Relaxed point defects in W5Mo7 (P2/m)

Each is one defect in a periodic cell, named by the atoms that it adds and removes. Nearby atoms may have rearranged, and its site needn't be the most stable one. Unless it was free, the lattice is the bulk crystal's, which may come from another functional.

Cu in place of one W atom (CuMo28W19), relaxed in r2SCAN:
48
Lattice="-5.4687 0 -7.7361 5.4781 0 -7.7313 -5.4734 -8.9329 -0.0024" pbc="T T T"
W -0.911 -2.235 -14.181
Mo -3.656 -6.697 -14.149
Mo -7.255 -8.897 -12.871
Mo -1.806 -4.464 -12.886
Mo 0.929 -0.013 -12.902
Cu -5.462 -6.697 -11.601
Mo -2.714 -6.697 -11.602
Mo -2.724 -2.23 -11.6
W 0.012 -2.226 -11.599
Mo -3.667 -8.897 -10.331
Mo -3.667 -4.496 -10.331
Mo -0.895 -4.461 -10.309
Mo -6.378 -4.448 -10.297
Mo -0.904 -0.013 -10.295
Mo -7.267 -6.697 -9.053
W -4.541 -6.697 -9.01
Mo -1.814 -6.697 -9.027
W -4.538 -2.226 -9.019
Mo -1.819 -2.239 -9.029
W 0.935 -2.235 -9.017
W -10.937 -8.929 -7.737
W -8.2 -8.924 -7.735
W -5.463 -8.929 -7.733
W -2.727 -8.927 -7.733
W -8.2 -4.469 -7.735
W -5.463 -4.464 -7.733
W -2.727 -4.466 -7.733
W 0.009 -4.464 -7.733
W -0.912 -6.697 -6.456
W -6.379 -6.697 -6.444
Mo -3.639 -6.697 -6.439
Mo -3.634 -2.239 -6.438
W -0.915 -2.226 -6.447
Mo 1.839 -2.222 -6.435
Mo -7.284 -8.93 -5.154
Mo -4.559 -4.461 -5.157
Mo 0.924 -4.448 -5.169
Mo 0.915 0.001 -5.155
Mo -1.786 -4.496 -5.135
W -5.466 -6.697 -3.867
Mo -2.74 -6.697 -3.864
Mo -2.729 -2.23 -3.866
W 0.008 -2.234 -3.865
Mo -3.647 -8.93 -2.58
Mo -3.647 -4.463 -2.58
Mo -0.9 0.001 -2.575
W -4.552 -6.697 -1.29
Mo -1.824 -2.222 -1.295

Cu in place of one Mo atom (CuMo27W20), relaxed in r2SCAN:
48
Lattice="-5.4687 0 -7.7361 5.4781 0 -7.7313 -5.4734 -8.9329 -0.0024" pbc="T T T"
Mo -3.638 -6.696 -14.176
W -0.906 -2.232 -14.179
Mo -7.283 -8.93 -12.885
Mo -4.555 -8.93 -12.903
Mo -1.8 -4.453 -12.882
W -5.436 -6.732 -11.585
Mo -2.722 -6.682 -11.616
Mo -2.727 -2.233 -11.602
W 0.038 -2.195 -11.583
Mo -9.111 -8.93 -10.317
Mo -6.382 -8.93 -10.312
Cu -3.621 -8.93 -10.293
Mo -6.374 -4.464 -10.315
Mo -3.639 -4.468 -10.313
Mo -0.901 -4.463 -10.313
Mo -7.287 -6.695 -9.026
W -4.548 -6.685 -9.012
Mo -1.833 -6.732 -9.04
W -4.54 -2.232 -9.023
Mo -1.813 -2.232 -9.024
W 0.926 -2.242 -9.01
W -5.449 -8.93 -7.758
W -10.938 -8.93 -7.736
W -8.204 -8.93 -7.738
W -2.725 -8.93 -7.717
W -8.198 -4.468 -7.734
W -5.473 -4.453 -7.737
W -2.725 -4.459 -7.732
W 0.001 -4.474 -7.735
W -6.385 -6.701 -6.448
Mo -3.644 -6.696 -6.44
W -0.911 -6.695 -6.446
Mo -3.643 -2.231 -6.442
W -0.911 -2.226 -6.445
Mo 1.829 -2.231 -6.438
Mo -4.552 -8.93 -5.154
Mo -4.56 -4.469 -5.159
Mo 0.913 -4.458 -5.157
Mo -7.308 -8.93 -5.126
Mo -1.805 -4.474 -5.148
W -5.462 -6.696 -3.868
Mo -2.732 -6.694 -3.869
Mo -2.727 -2.245 -3.882
W 0.011 -2.231 -3.865
Mo -6.367 -8.93 -2.583
Mo -3.644 -4.459 -2.58
W -4.545 -6.696 -1.289
Mo -1.838 -2.195 -1.306
